Relaxed structures from a DFT study of these cases:
- MoOF4 adsorbed on amorphous HfO2 with 6.7 OH per nm²
- the reaction O-H* + MoOF4 → O-MoOF3* + HF on amorphous HfO2 with 6.7 OH per nm²
- the reaction MoOF4 → MoOF3* + F* on amorphous HfO2 with 6.7 OH per nm²
- the reaction O-H* + MoOF4 → O-MoF4(OH)* on amorphous HfO2 with 6.7 OH per nm²

They can include metastable forms and reference structures, such as a clean host or a free molecule. Learned potentials proposed many of the starting structures, and made any amorphous part.

A slab (H14Hf28O63), relaxed in r2SCAN+rVV10 with the first 49 atoms held:
105
Lattice="11.0452 0 0 -0.3012 10.8186 0 0 0 30" pbc="T T F"
H 3.936 6.808 6
O 4.146 7.474 6.655
H 0.503 1.544 7.021
H 2.618 3.776 7.006
O 1.034 0.885 7.479
O 1.971 3.436 7.627
H 6.892 8.544 7.691
O 1.544 9.102 7.87
O 9.528 8.735 8.066
Hf 3.057 7.979 8.209
H 4.377 10.627 8.22
O 2.018 6.307 8.3
O 4.565 9.685 8.312
O 6.901 8.256 8.61
Hf -0.088 9.996 8.558
O 10.165 4.413 8.75
Hf 2.333 1.742 8.914
O 4.261 1.958 8.916
Hf 1.026 4.792 8.981
H 6.879 6.044 8.958
O 9.872 0.572 9.287
O 6.962 5.309 9.578
O 7.57 2.533 9.751
Hf 8.725 8.243 9.782
O 1.72 0.124 9.932
Hf 5.617 9.168 10.042
O 1.548 3.061 10.13
Hf 8.717 4.309 10.109
O 3.958 7.954 10.117
Hf 5.618 2.347 10.356
O 9.403 6.454 10.39
O 10.53 9.066 10.431
O 5.564 0.263 10.567
Hf 8.797 1.012 10.78
O 7.66 9.826 10.836
O 0.983 5.385 10.872
O 5.046 4.194 10.951
O 6.887 7.56 10.973
O 9.74 2.813 11.216
Hf 6.206 5.764 11.69
O 1.466 8.172 11.661
Hf 0.732 10.249 11.7
Hf -0.152 6.857 11.828
Hf 0.517 3.438 11.92
O 7.726 4.499 11.956
O 4.279 2.08 12.061
O 6.846 1.814 12.203
Hf 3.387 7.977 12.179
O 5.192 9.052 12.168
O 9.962 0.167 12.26
O 0.985 1.481 12.341
O 4.173 6.113 12.333
O 2.795 10.181 12.549
Hf 5.156 0.299 12.636
O 10.295 5.038 12.593
Hf 7.383 8.694 12.745
Hf 4.031 3.995 12.774
O 9.407 8.095 12.793
O 2.087 3.899 13.16
O 6.737 6.885 13.468
O 6.696 10.459 13.484
Hf 7.482 3.128 13.607
O 5.779 4.256 13.611
O 0.45 9.905 13.729
O 0.39 6.87 13.913
Hf 10.79 1.064 13.989
O -0.068 3.155 14.223
O 3.016 8.112 14.239
O 8.862 1.729 14.262
O 4.442 0.13 14.534
Hf 10.227 5.15 14.578
O 8.282 4.701 14.807
Hf 10.156 8.599 14.752
O 7.937 8.761 14.84
Hf 2.25 10.088 14.76
H 5.787 4.883 14.925
O 3.203 5.213 15.042
Hf 7.911 0.132 15.139
O 1.568 1.225 15.074
O 6.56 1.865 15.076
O 3.895 2.851 15.234
Hf 1.867 3.329 15.154
Hf 7.432 6.691 15.378
Hf 1.922 6.804 15.361
O 9.626 10.52 15.391
O 9.47 6.838 15.615
O 0.747 5.046 15.82
O 5.873 5.328 15.845
O 0.994 8.622 15.861
Hf 4.923 1.345 16.071
O 3.108 10.702 16.711
O 6.243 10.719 16.708
Hf 4.195 4.701 16.821
O 6.697 7.621 16.993
H 6.146 9.799 17.015
O 2.371 3.589 17.238
O 2.947 6.496 17.18
H 2.483 10.812 17.433
O 5.052 2.824 17.565
H 1.686 4.155 17.615
H 6.193 7.066 17.604
H 3.055 7.079 17.932
H 5.506 2.979 18.397
O 4.98 5.338 18.554
H 4.695 5.899 19.273

A slab (F3H13Hf28MoO64), relaxed in r2SCAN+rVV10 with the first 49 atoms held:
109
Lattice="11.0452 0 0 -0.3012 10.8186 0 0 0 30" pbc="T T F"
H 3.936 6.808 6
O 4.147 7.473 6.655
H 0.503 1.544 7.021
H 2.618 3.776 7.005
O 1.034 0.885 7.479
O 1.971 3.436 7.627
H 6.892 8.544 7.691
O 1.544 9.102 7.87
O 9.528 8.735 8.066
Hf 3.057 7.979 8.209
H 4.377 10.627 8.22
O 2.018 6.307 8.3
O 4.565 9.685 8.312
O 6.901 8.257 8.61
Hf -0.088 9.996 8.559
O 10.165 4.413 8.75
Hf 2.333 1.742 8.914
O 4.261 1.958 8.916
Hf 1.026 4.792 8.981
H 6.879 6.044 8.958
O 9.872 0.572 9.287
O 6.962 5.309 9.578
O 7.571 2.533 9.751
Hf 8.725 8.243 9.782
O 1.72 0.124 9.932
Hf 5.617 9.168 10.042
O 1.548 3.061 10.13
Hf 8.717 4.309 10.109
O 3.958 7.954 10.117
Hf 5.618 2.347 10.356
O 9.403 6.454 10.389
O 10.53 9.066 10.431
O 5.564 0.263 10.567
Hf 8.797 1.012 10.78
O 7.66 9.826 10.836
O 0.983 5.385 10.872
O 5.046 4.194 10.951
O 6.887 7.56 10.973
O 9.74 2.813 11.216
Hf 6.206 5.764 11.69
O 1.466 8.172 11.661
Hf 0.733 10.249 11.7
Hf -0.152 6.857 11.828
Hf 0.517 3.438 11.92
O 7.726 4.499 11.956
O 4.279 2.079 12.061
O 6.846 1.814 12.203
Hf 3.387 7.977 12.179
O 5.192 9.052 12.168
O 9.965 0.181 12.25
O 0.999 1.486 12.341
O 4.182 6.122 12.346
Hf 5.172 0.3 12.645
O 10.28 5.04 12.578
O 2.784 10.192 12.56
Hf 4.042 3.967 12.814
O 9.409 8.112 12.85
Hf 7.407 8.688 12.754
O 2.08 3.984 13.153
O 6.784 6.861 13.447
O 6.733 10.455 13.472
Hf 7.464 3.14 13.58
O 5.796 4.326 13.628
O 0.433 9.901 13.737
O 0.417 6.845 13.907
Hf 10.773 1.071 13.975
O -0.058 3.153 14.18
O 3.017 8.11 14.239
O 8.848 1.769 14.296
O 4.486 0.026 14.547
Hf 10.267 5.138 14.56
O 8.289 4.716 14.799
Hf 10.165 8.628 14.846
Hf 2.248 10.078 14.754
O 6.485 1.861 14.935
H 5.69 5.036 14.949
O 7.86 8.712 14.935
O 3.866 2.803 14.955
Hf 7.876 0.171 15.147
O 1.535 1.227 15.075
Hf 1.875 3.315 15.116
O 3.239 5.244 15.105
Hf 7.495 6.599 15.31
O 9.577 10.546 15.338
Hf 1.927 6.796 15.352
O 9.507 6.798 15.566
O 0.769 5.013 15.81
O 5.821 5.489 15.862
O 1.011 8.631 15.856
Hf 4.864 1.406 15.982
O 3.07 10.798 16.692
O 6.566 0.174 16.771
Hf 4.17 4.828 16.921
O 2.459 3.523 17.187
O 2.887 6.558 17.218
H 2.724 0.151 17.383
O 5.09 2.935 17.423
O 7.335 7.167 17.379
O 9.616 8.82 17.485
H 6.342 10.362 17.505
H 1.736 3.969 17.645
H 2.801 7.042 18.041
H 5.646 3 18.204
Mo 8.513 7.954 18.426
O 4.856 5.367 18.673
F 9.512 6.402 18.693
F 7.267 9.387 18.703
H 4.994 6.166 19.179
F 8.633 8.102 20.284

A slab (F3H13Hf28MoO64), relaxed in r2SCAN+rVV10 with the first 49 atoms held:
109
Lattice="11.0452 0 0 -0.3012 10.8186 0 0 0 30" pbc="T T F"
H 3.936 6.808 6
O 4.146 7.474 6.655
H 0.503 1.544 7.021
H 2.618 3.776 7.005
O 1.034 0.885 7.479
O 1.971 3.436 7.627
H 6.892 8.544 7.691
O 1.544 9.102 7.87
O 9.528 8.735 8.066
Hf 3.057 7.979 8.209
H 4.377 10.627 8.22
O 2.018 6.307 8.3
O 4.565 9.685 8.312
O 6.901 8.256 8.61
Hf -0.088 9.996 8.558
O 10.165 4.413 8.75
Hf 2.333 1.742 8.914
O 4.261 1.958 8.916
Hf 1.026 4.792 8.981
H 6.879 6.044 8.958
O 9.872 0.572 9.287
O 6.962 5.309 9.578
O 7.57 2.533 9.751
Hf 8.725 8.243 9.782
O 1.72 0.124 9.932
Hf 5.617 9.168 10.042
O 1.548 3.061 10.13
Hf 8.717 4.309 10.109
O 3.958 7.954 10.117
Hf 5.618 2.347 10.356
O 9.403 6.454 10.39
O 10.53 9.066 10.431
O 5.564 0.263 10.567
Hf 8.797 1.012 10.78
O 7.66 9.826 10.836
O 0.983 5.385 10.872
O 5.046 4.194 10.951
O 6.887 7.56 10.973
O 9.74 2.813 11.216
Hf 6.206 5.764 11.69
O 1.466 8.172 11.661
Hf 0.732 10.249 11.7
Hf -0.152 6.857 11.828
Hf 0.517 3.438 11.92
O 7.726 4.499 11.956
O 4.279 2.08 12.061
O 6.846 1.814 12.203
Hf 3.387 7.977 12.179
O 5.192 9.052 12.168
O 9.951 0.171 12.266
O 0.977 1.477 12.337
O 4.175 6.117 12.325
Hf 5.165 0.305 12.645
O 10.292 5.038 12.585
O 2.797 10.18 12.553
Hf 4.018 4.005 12.76
O 9.4 8.108 12.802
Hf 7.379 8.681 12.765
O 2.082 3.867 13.158
O 6.773 6.853 13.475
O 6.695 10.444 13.512
Hf 7.479 3.122 13.599
O 5.774 4.253 13.583
O 0.449 9.911 13.73
O 0.401 6.868 13.901
Hf 10.78 1.061 13.987
O -0.085 3.153 14.216
O 3.017 8.116 14.243
O 8.85 1.727 14.291
O 4.43 0.163 14.536
Hf 10.231 5.157 14.567
O 8.274 4.722 14.786
Hf 10.155 8.603 14.755
Hf 2.255 10.09 14.761
H 5.79 4.852 14.853
O 7.919 8.736 14.906
O 6.511 1.872 15.01
O 3.206 5.217 14.967
O 1.561 1.232 15.068
Hf 7.902 0.143 15.168
Hf 1.844 3.318 15.15
O 3.886 2.89 15.273
Hf 7.435 6.643 15.404
Hf 1.926 6.814 15.371
O 9.613 10.519 15.386
O 9.478 6.835 15.569
O 0.755 5.05 15.803
O 5.876 5.273 15.795
O 0.991 8.622 15.855
Hf 4.919 1.364 16.088
F 5.886 7.775 16.468
Hf 4.174 4.699 16.714
O 3.13 10.703 16.698
O 6.62 0.152 16.82
O 2.363 3.616 17.228
O 2.951 6.446 17.177
H 6.362 10.284 17.507
H 2.61 10.645 17.505
O 5.043 2.877 17.572
H 1.686 4.185 17.613
O 7.616 6.519 17.605
H 3.35 7.112 17.763
H 5.712 3.027 18.246
O 5.177 5.558 18.394
Mo 6.395 7.434 18.463
F 4.579 8.082 18.612
O 7.08 8.98 18.593
H 4.641 5.592 19.195
F 6.55 6.906 20.226
